Relaxed structures from a DFT study of interstitial F in amorphous In-Ga-Zn oxide (In:Ga:Zn = 3:1:1)

They can include metastable forms and reference structures, such as a clean host or a free molecule. Learned potentials proposed many of the starting structures, and made any amorphous part.

A periodic cell (FGa14In42O98Zn14, charge -1), relaxed in r2SCAN:
169
Lattice="12.9117 0 0 0 12.9117 0 0 0 12.9117" pbc="T T T"
O 7.891 2.777 0.046
O 0.63 3.394 0.026
O 10.632 3.085 0.159
O 12.256 5.944 0.251
O 10.046 7.928 0.305
O 2.124 8.233 0.449
In 12.106 1.721 0.634
O 10.914 12.741 0.688
O 8.949 5.592 0.798
In 6.095 11.311 0.762
O 8.029 12.464 0.757
O 4.854 8.864 0.851
Zn 8.509 9.053 1.043
In 3.67 6.875 1.134
O 3.716 11.526 1.062
O 0.834 0.498 1.178
O 12.069 9.526 1.255
In 3.911 0.784 1.398
In 0.875 5.143 1.439
In 12.774 11.546 1.436
In 7.037 1.424 1.512
Ga 7.115 6.003 1.473
O 3.023 2.748 1.672
In 9.22 3.676 1.681
O 5.292 5.661 1.709
In 10.875 6.447 1.69
Zn 0.826 8.548 1.829
O 5.689 0.01 2.243
O 9.358 10.216 2.332
O 7.347 7.694 2.381
In 9.573 12.42 2.371
O 8.966 1.69 2.541
O 5.889 2.871 2.576
O 10.845 4.566 2.575
O 2.683 5.619 2.659
O 0.154 6.94 2.671
O 1.169 10.316 2.845
O 6.708 10.551 2.765
Zn 2.87 11.259 2.85
In 4.168 4.103 2.854
O 7.806 4.837 2.884
In 5.555 8.842 2.881
Zn 11.013 9.609 3.029
O 12.205 1.781 3.093
In 1.489 2.053 3.105
O 2.848 0.312 3.222
F 3.655 7.882 3.171
O 11.512 11.688 3.165
O 0.741 4.068 3.309
O 10.135 7.439 3.374
O 4.279 10.343 3.769
Zn 5.626 11.842 3.852
Ga 6.712 3.858 3.988
Zn 8.218 10.368 3.973
In 11.754 3.698 4.165
In 8.253 7.25 4.246
In 1.355 6.076 4.27
O 8.605 12.231 4.306
Zn 9.158 2.049 4.43
O 3.183 2.84 4.478
In 12.151 0.14 4.572
O 5.181 4.634 4.734
O 11.774 9.019 4.72
O 7.324 2.408 4.949
Ga 11.256 7.288 4.86
In 0.655 9.966 4.894
O 5.631 8.268 5.04
O 1.095 0.969 5.128
O 12.203 5.771 5.071
In 3.318 0.846 5.271
O 9.935 3.652 5.329
O 1.781 7.96 5.312
In 3.664 9.009 5.27
O 7.524 5.764 5.419
O 8.242 9.077 5.398
O 5.068 12.717 5.422
O 10.5 1.024 5.508
Zn 5.668 6.383 5.711
O 2.404 10.715 5.66
O 12.601 11.533 5.965
O 12.439 3.114 6.204
In 3.543 4.028 6.225
O 1.672 5.117 6.235
O 9.994 7.195 6.23
In 9.245 12.482 6.284
O 3.953 6.172 6.626
Ga 0.807 1.947 6.672
Ga 7.021 2.147 6.701
In 9.037 5.098 6.662
Zn 6.556 9.05 6.801
Ga 9.546 8.909 6.909
Zn 10.569 2.508 6.995
In 12.624 5.092 7.02
O 10 10.75 6.99
O 2.604 2.106 7.062
O 7.585 0.382 7.247
O 5.332 1.774 7.308
In 2.192 7.125 7.348
O 3.395 9.011 7.55
Ga 2.482 10.648 7.498
In 5.441 12.476 7.454
O 7.987 3.397 7.595
O 6.043 7.256 7.644
O 10.83 4.434 7.842
O 0.164 6.95 7.822
In 11.943 10.885 7.816
O 3.304 12.253 7.801
O 5.896 10.513 7.891
O 4.516 4.166 8.141
O 8.225 9.033 8.19
O 10.045 1.095 8.297
O 0.296 1.253 8.32
Ga 4.784 6.001 8.425
O 0.951 10.198 8.397
O 11.004 8.953 8.549
O 8.71 5.773 8.642
In 2.244 0.785 8.87
Ga 5.029 2.608 8.945
O 3.278 6.822 9.244
In 7.38 7.363 9.225
In 8.062 0.725 9.349
Zn 7.391 4.266 9.297
Ga 10.126 4.738 9.533
Zn 4.032 8.683 9.45
In 12.179 7.441 9.632
O 5.95 12.794 9.576
O 11.893 11.768 9.695
In 11.591 1.032 9.784
O 6.099 5.674 9.804
O 3.722 1.796 9.9
O 6.668 2.481 9.907
In 9.549 9.779 9.858
In 6.374 10.738 9.999
O 8.359 11.553 10.175
O 5.829 8.733 10.318
O 11.174 3.281 10.371
O 0.667 5.999 10.479
In 0.759 10.59 10.487
O 2.15 12.362 10.492
O 10.852 6.084 10.601
O 8.657 8.07 10.681
O 2.581 9.232 10.748
O 8.765 4.341 10.849
O 9.414 1.099 10.995
In 4.399 0.188 11.132
O 12.528 8.845 11.153
In 2.254 7.045 11.314
O 12.726 1.023 11.551
In 12.358 4.621 11.578
Zn 5.368 5.555 11.626
Ga 9.422 2.823 11.716
O 4.993 11.139 11.67
O 4.695 3.809 11.841
O 10.251 10.369 11.77
Zn 6.229 2.679 11.874
In 9.054 6.461 11.854
O 4.319 7.142 11.934
Ga 1.339 0.142 12.15
In 9.418 12.204 12.122
Ga 5.935 8.323 12.234
O 2.893 1.153 12.413
In 2.797 3.333 12.539
O 6.894 6.683 12.529
Ga 11.323 9.097 12.536
O 1.079 11.175 12.554
O 5.58 1.012 12.726
O 7.175 9.7 12.735
In 3.155 10.009 12.666
O 2.417 5.437 12.841

A periodic cell (FGa14In42O98Zn14, charge -1), relaxed in HSE06:
169
Lattice="12.9117 0 0 0 12.9117 0 0 0 12.9117" pbc="T T T"
O 0.629 3.405 0.005
O 7.839 2.798 0.069
O 10.586 3.037 0.166
O 12.229 5.903 0.267
O 10.063 7.924 0.305
O 2.138 8.24 0.459
In 12.104 1.726 0.562
O 8.03 12.465 0.749
O 10.907 12.743 0.669
O 8.947 5.589 0.803
In 6.104 11.302 0.761
O 4.856 8.855 0.853
In 3.667 6.865 1.134
Zn 8.519 9.039 1.05
O 3.699 11.524 1.052
O 0.802 0.524 1.169
O 12.074 9.556 1.238
In 3.908 0.786 1.391
In 0.869 5.15 1.439
In 12.766 11.571 1.428
In 7.022 1.415 1.51
Ga 7.102 5.992 1.485
O 3.009 2.745 1.677
In 9.216 3.672 1.696
O 5.276 5.642 1.699
In 10.862 6.429 1.696
Zn 0.821 8.564 1.825
O 5.68 12.904 2.219
O 9.361 10.223 2.328
O 7.328 7.673 2.413
In 9.576 12.43 2.353
O 8.944 1.687 2.538
O 5.833 2.82 2.582
O 10.823 4.561 2.595
O 2.678 5.618 2.665
O 0.161 6.94 2.654
O 6.682 10.542 2.765
Zn 2.856 11.264 2.837
In 4.148 4.105 2.855
O 7.769 4.779 2.858
In 5.543 8.84 2.885
O 1.147 10.336 2.852
Zn 11.031 9.644 3.01
In 1.47 2.058 3.1
O 2.842 0.33 3.206
O 12.212 1.784 3.154
F 3.668 7.866 3.164
O 11.509 11.726 3.154
O 0.728 4.074 3.288
O 10.127 7.424 3.372
O 4.253 10.332 3.766
Zn 5.582 11.842 3.84
Zn 8.208 10.373 3.946
Ga 6.68 3.8 3.96
In 11.761 3.701 4.169
In 1.35 6.083 4.26
In 8.261 7.287 4.265
O 8.607 12.232 4.278
Zn 9.168 2.042 4.433
O 3.165 2.861 4.475
In 12.15 0.146 4.593
O 5.19 4.618 4.727
O 11.799 9.014 4.676
Ga 11.254 7.299 4.849
O 7.33 2.396 4.95
In 0.652 9.976 4.897
O 1.105 0.956 5.139
O 12.206 5.786 5.064
O 5.608 8.275 5.05
In 3.322 0.878 5.24
O 9.949 3.643 5.334
O 1.792 7.947 5.312
In 3.651 9.007 5.271
O 7.551 5.805 5.425
O 8.235 9.102 5.399
O 5.035 12.715 5.426
O 10.486 0.997 5.536
Zn 5.677 6.376 5.706
O 2.39 10.689 5.68
O 12.579 11.518 5.967
O 12.46 3.121 6.211
In 3.54 4.037 6.222
O 1.673 5.125 6.22
O 10.007 7.228 6.225
In 9.223 12.443 6.241
O 3.962 6.151 6.632
Ga 0.835 1.959 6.668
Ga 7.042 2.135 6.703
In 9.035 5.093 6.663
Zn 6.541 9.038 6.815
Ga 9.539 8.921 6.91
O 2.634 2.097 7.044
Zn 10.577 2.514 6.997
In 12.626 5.105 7.003
O 10.004 10.753 6.992
O 7.622 0.377 7.25
O 5.365 1.752 7.315
In 2.207 7.111 7.344
Ga 2.48 10.629 7.513
In 5.435 12.477 7.455
O 7.983 3.405 7.579
O 3.391 8.996 7.556
O 6.042 7.246 7.659
O 10.835 4.465 7.823
O 0.191 6.929 7.848
In 11.94 10.895 7.834
O 3.319 12.216 7.838
O 5.916 10.529 7.89
O 4.525 4.148 8.129
O 8.23 9.01 8.199
O 0.345 1.278 8.322
O 10.063 1.161 8.359
Ga 4.787 5.982 8.428
O 0.946 10.206 8.412
O 8.719 5.755 8.647
O 11.003 8.975 8.575
In 2.269 0.769 8.861
Ga 5.043 2.595 8.936
O 3.287 6.808 9.241
In 7.386 7.337 9.22
In 8.08 0.713 9.348
Zn 7.417 4.257 9.3
Ga 10.17 4.73 9.536
Zn 4.036 8.663 9.462
In 12.189 7.465 9.633
O 5.965 12.794 9.573
O 11.938 11.814 9.68
In 11.638 1.077 9.766
O 6.105 5.66 9.803
O 3.743 1.769 9.885
O 6.672 2.483 9.907
In 9.52 9.747 9.87
In 6.369 10.746 9.992
O 8.357 11.536 10.172
O 11.281 3.324 10.338
O 5.835 8.746 10.329
O 0.678 6.06 10.508
In 0.763 10.609 10.491
O 2.166 12.368 10.498
O 10.86 6.107 10.589
O 8.639 8.039 10.687
O 8.81 4.319 10.844
O 2.591 9.238 10.768
O 9.366 1.102 11.02
In 4.403 0.184 11.135
O 12.525 8.873 11.147
In 2.268 7.064 11.33
O 12.742 1.025 11.533
In 12.396 4.653 11.554
Zn 5.366 5.557 11.623
O 5.018 11.155 11.681
Ga 9.338 2.8 11.764
O 4.663 3.817 11.841
O 10.236 10.367 11.758
Zn 6.185 2.674 11.865
In 9.073 6.451 11.864
O 4.317 7.141 11.94
Ga 1.351 0.146 12.144
In 9.413 12.199 12.113
Ga 5.945 8.318 12.24
O 2.895 1.161 12.415
O 6.895 6.676 12.545
Ga 11.322 9.111 12.53
In 2.788 3.34 12.56
O 1.071 11.195 12.552
O 5.564 1.017 12.729
In 3.165 10.004 12.672
O 7.175 9.688 12.76
O 2.404 5.446 12.854
